Relaxed structures from a DFT study of the aqueous cleavage of the Si-N bond of Si(NH2)2F-NH2 (a cluster model of silicon nitride) by OH⁻; 3 further explicit waters

They can include metastable forms and fragments. Learned potentials proposed many of the starting structures.

The reactants' complex (1 F, 13 H, 3 N, 4 O and 1 Si atoms, charge -1, singlet), relaxed in B3LYP-D4 in a continuum of water:
22
pbc="F F F"
N -0.756 -0.916 -1.84
Si -0.721 -1.772 -0.359
N 0.934 -2.105 -0.042
F -1.546 -3.185 -0.487
N -1.558 -0.973 0.869
O 2.643 0.234 0.424
O -0.978 1.758 2.107
O -0.184 1.969 -1.682
O 1.048 2.334 0.627
H -1.664 -0.781 -2.286
H -0.064 -1.159 -2.551
H 1.147 -2.579 0.836
H 1.483 -2.532 -0.79
H -1.309 -0.043 1.218
H -2.094 -1.501 1.555
H 2.022 -0.509 0.258
H -0.173 2.043 1.537
H -1.706 2.325 1.814
H 0.299 2.147 -0.816
H -0.351 1.001 -1.681
H 2.058 1.05 0.512
H 1.469 3.192 0.778

The products' complex (1 F, 13 H, 3 N, 4 O and 1 Si atoms, charge -1, singlet), relaxed in B3LYP-D4 in a continuum of water:
22
pbc="F F F"
N -0.404 1.793 1.116
Si -0.436 0.076 1.385
N -1.272 -0.309 2.835
F 1.173 -0.209 1.633
N 1.755 -0.427 -1.668
O -1.599 0.605 -2.055
O -0.954 -0.763 0.148
O -0.233 -3.262 -0.262
O 0.824 2.192 -1.452
H 0.427 2.122 -0.546
H 0.124 2.342 1.797
H -1.036 0.178 3.698
H -1.499 -1.282 3.031
H 1.256 1.301 -1.58
H 2.633 -0.714 -1.231
H 0.994 -0.826 -1.111
H -0.497 -2.304 -0.099
H -1.387 0.069 -1.236
H -0.877 1.261 -2.069
H 0.603 -3.205 -0.747
H -1.317 2.235 0.999
H 1.722 -0.872 -2.588

An intermediate (1 F, 13 H, 3 N, 4 O and 1 Si atoms, charge -1, singlet), relaxed in B3LYP-D4 in a continuum of water:
22
pbc="F F F"
N 0.42 -1.185 -1.097
Si -0.41 -1.086 0.465
N -1.483 -2.327 1.058
F 0.958 -1.935 1.202
N -0.024 0.295 1.521
O -1.738 -0.192 -0.344
O -0.984 2.02 -1.748
O 2.055 1.953 0.85
O 1.742 1.154 -1.8
H 1.097 -1.942 -1.171
H -0.199 -1.223 -1.906
H -2.398 -2.462 0.637
H -1.109 -3.198 1.424
H 0.342 0.022 2.433
H -0.79 0.95 1.671
H -2.452 0.053 0.261
H -1.29 1.231 -1.228
H -0.023 1.851 -1.856
H 1.729 2.849 1.022
H 1.276 1.346 1.077
H 1.968 1.543 -0.925
H 1.312 0.282 -1.547

An intermediate (1 F, 13 H, 3 N, 4 O and 1 Si atoms, charge -1, singlet), relaxed in B3LYP-D4 in a continuum of water:
22
pbc="F F F"
N -1.484 0.012 -1.14
Si -0.826 1.263 -0.1
N -0.538 -0.192 1.31
F -1.17 2.476 -1.271
N -1.734 2.113 1.099
O 0.818 1.499 -0.192
O 2.374 -0.584 -0.4
O 0.805 -1.078 -2.512
O 1.272 -2.614 0.712
H -1.88 -0.828 -0.723
H -2.104 0.337 -1.88
H -0.024 0.186 2.11
H -1.42 -0.558 1.681
H -2.061 3.058 0.921
H -1.725 1.897 2.091
H 1.441 0.7 -0.222
H 0.004 -1.008 0.988
H 3.331 -0.465 -0.466
H -0.019 -0.71 -2.104
H 1.485 -0.919 -1.796
H 1.807 -1.843 0.3
H 1.648 -2.743 1.594

An intermediate (1 F, 13 H, 3 N, 4 O and 1 Si atoms, charge -1, singlet), relaxed in B3LYP-D4 in a continuum of water:
22
pbc="F F F"
N 1.925 -1.264 -1.109
Si 0.787 -0.077 -0.529
N -0.691 -1.582 -0.823
F 2.009 1.151 -0.494
N -0.155 0.877 -1.684
O -1.752 2.654 -0.189
O 0.354 -0.008 1.029
O -0.199 -2.11 2.41
O -0.359 2.138 2.196
H 2.914 -1.075 -0.97
H 0.421 2.704 2.289
H -0.543 -2.352 -0.166
H -1.618 -1.205 -0.614
H -0.022 1.281 1.722
H 0.399 1.54 -2.226
H -0.776 0.387 -2.325
H -1.164 -2.137 2.472
H -1.325 2.586 0.694
H -1.218 2.017 -0.742
H 0.006 -1.277 1.851
H 1.741 -2.26 -1.026
H -0.734 -1.988 -1.762

An intermediate (1 F, 13 H, 3 N, 4 O and 1 Si atoms, charge -1, singlet), relaxed in B3LYP-D4 in a continuum of water:
22
pbc="F F F"
N 2.416 -0.019 -0.499
Si 0.984 0.161 0.478
N 0.546 -1.119 1.62
F 1.859 1.009 1.707
N 0.032 -1.088 -0.984
O -0.118 1.302 0.156
O -2.169 -0.851 2.301
O -2.64 0.875 0.138
O -0.15 2.136 -2.312
H 2.359 -0.226 -1.492
H 3.199 0.602 -0.31
H -0.104 1.81 -1.349
H 0.525 -2.074 1.265
H -0.016 -0.596 -1.879
H 0.471 -1.996 -1.161
H -1.62 1.025 0.12
H -1.194 -0.947 2.108
H -0.935 -1.27 -0.706
H -2.475 -0.271 1.568
H -2.84 0.387 -0.674
H 0.773 2.265 -2.573
H 1.098 -1.114 2.477
